Relaxed crystal structures

K2U3O9 (P4mm), relaxed in r2SCAN+U:
{"group": "P4mm", "cell": {"a": 4.256, "c": 12.817}, "sites": [["U", "1a", 0, 0, 0], ["U", "1a", 0, 0, 0.3361], ["U", "1a", 0, 0, 0.6727], ["K", "1b", 0.5, 0.5, 0.1654], ["K", "1b", 0.5, 0.5, 0.5096], ["O", "1a", 0, 0, 0.1602], ["O", "1a", 0, 0, 0.5004], ["O", "1a", 0, 0, 0.8475], ["O", "2c", 0.5, 0, 0.0113], ["O", "2c", 0.5, 0, 0.3314], ["O", "2c", 0.5, 0, 0.6611]]}

La2U2O9 (P-3m1), relaxed in r2SCAN+U:
{"group": "P-3m1", "cell": {"a": 3.921, "c": 14.824}, "sites": [["La", "2d", "1/3", "2/3", 0.1027], ["U", "2d", "2/3", "1/3", 0.3069], ["O", "1a", 0, 0, 0], ["O", "2d", "2/3", "1/3", 0.1531], ["O", "2d", "1/3", "2/3", 0.2552], ["O", "2c", 0, 0, 0.3221], ["O", "2d", "2/3", "1/3", 0.4266]]}

K2U3O9 (P4mm), relaxed in r2SCAN:
{"group": "P4mm", "cell": {"a": 4.252, "c": 12.807}, "sites": [["U", "1a", 0, 0, 0], ["U", "1a", 0, 0, 0.3361], ["U", "1a", 0, 0, 0.6726], ["K", "1b", 0.5, 0.5, 0.1659], ["K", "1b", 0.5, 0.5, 0.5095], ["O", "1a", 0, 0, 0.1605], ["O", "1a", 0, 0, 0.5004], ["O", "1a", 0, 0, 0.8474], ["O", "2c", 0.5, 0, 0.0112], ["O", "2c", 0.5, 0, 0.3317], ["O", "2c", 0.5, 0, 0.6612]]}
